Relaxed crystal structures

K2CuMnCl6 (Pbam), relaxed in r2SCAN+rVV10:
{"group": "Pbam", "cell": {"a": 6.847, "b": 6.858, "c": 9.783}, "sites": [["K", "4e", 0, 0, 0.2273], ["Cu", "2c", 0, 0.5, 0], ["Mn", "2d", 0, 0.5, 0.5], ["Cl", "4f", 0, 0.5, 0.2513], ["Cl", "4g", 0.2346, 0.2678, 0], ["Cl", "4h", 0.1915, 0.19, 0.5]]}

K2CuMnCl6 (P4/m), relaxed in r2SCAN+rVV10:
{"group": "P4/m", "cell": {"a": 6.783, "c": 4.945}, "sites": [["K", "2e", 0, 0.5, 0], ["Cu", "1b", 0, 0, 0.5], ["Mn", "1d", 0.5, 0.5, 0.5], ["Cl", "1a", 0, 0, 0], ["Cl", "1c", 0.5, 0.5, 0], ["Cl", "4k", 0.2144, 0.2852, 0.5]]}

Na2CuMnCl6 (P21/c), relaxed in r2SCAN+rVV10:
{"group": "P2_1/c", "cell": {"a": 9.251, "b": 6.389, "c": 6.998, "beta": 88.82}, "sites": [["Cu", "2c", 0, 0.5, 0], ["Mn", "2d", 0.5, 0.5, 0], ["Na", "4e", 0.2357, 0.9683, 0.096], ["Cl", "4e", 0.2475, 0.1175, 0.4741], ["Cl", "4e", 0.0538, 0.7078, 0.3305], ["Cl", "4e", 0.4388, 0.6797, 0.3148]]}

CuClF (P21), relaxed in r2SCAN:
{"group": "P2_1", "cell": {"a": 4.322, "b": 4.76, "c": 5.735, "beta": 119.67}, "sites": [["Cu", "2a", 0.0122, 0, 0.2377], ["F", "2a", 0.1616, 0.251, 0.0572], ["Cl", "2a", 0.306, 0.2595, 0.6155]]}

Na2CuNiCl6 (P21/c), relaxed in r2SCAN+rVV10:
{"group": "P2_1/c", "cell": {"a": 9.113, "b": 6.305, "c": 6.834, "beta": 89.24}, "sites": [["Cu", "2c", 0, 0.5, 0], ["Ni", "2d", 0.5, 0.5, 0], ["Na", "4e", 0.25, 0.9674, 0.0951], ["Cl", "4e", 0.2526, 0.114, 0.4804], ["Cl", "4e", 0.0542, 0.7046, 0.3318], ["Cl", "4e", 0.4453, 0.6898, 0.3054]]}

CuMnCl4 (P21/c), relaxed in r2SCAN+rVV10:
{"group": "P2_1/c", "cell": {"a": 7.051, "b": 5.728, "c": 7.135, "beta": 119.6}, "sites": [["Cu", "2a", 0, 0, 0], ["Mn", "2b", 0.5, 0, 0], ["Cl", "4e", 0.1671, 0.273, 0.3655], ["Cl", "4e", 0.6781, 0.2744, 0.325]]}

CuMnCl4 (C2/c), relaxed in r2SCAN:
{"group": "C2/c", "cell": {"a": 9.965, "b": 9.949, "c": 7.459, "beta": 132.19}, "sites": [["Cu", "4a", 0, 0, 0], ["Mn", "4d", 0.25, 0.25, 0.5], ["Cl", "8f", 0.7623, 0.0026, 0.982], ["Cl", "8f", 0.0195, 0.2347, 0.0325]]}

Cu2MnCl6 (Pnnm), relaxed in r2SCAN+rVV10:
{"group": "Pnnm", "cell": {"a": 5.764, "b": 6.318, "c": 10.275}, "sites": [["Cu", "4e", 0, 0, 0.3341], ["Mn", "2a", 0, 0, 0], ["Cl", "4g", 0.2806, 0.3512, 0], ["Cl", "8h", 0.228, 0.8532, 0.1741]]}
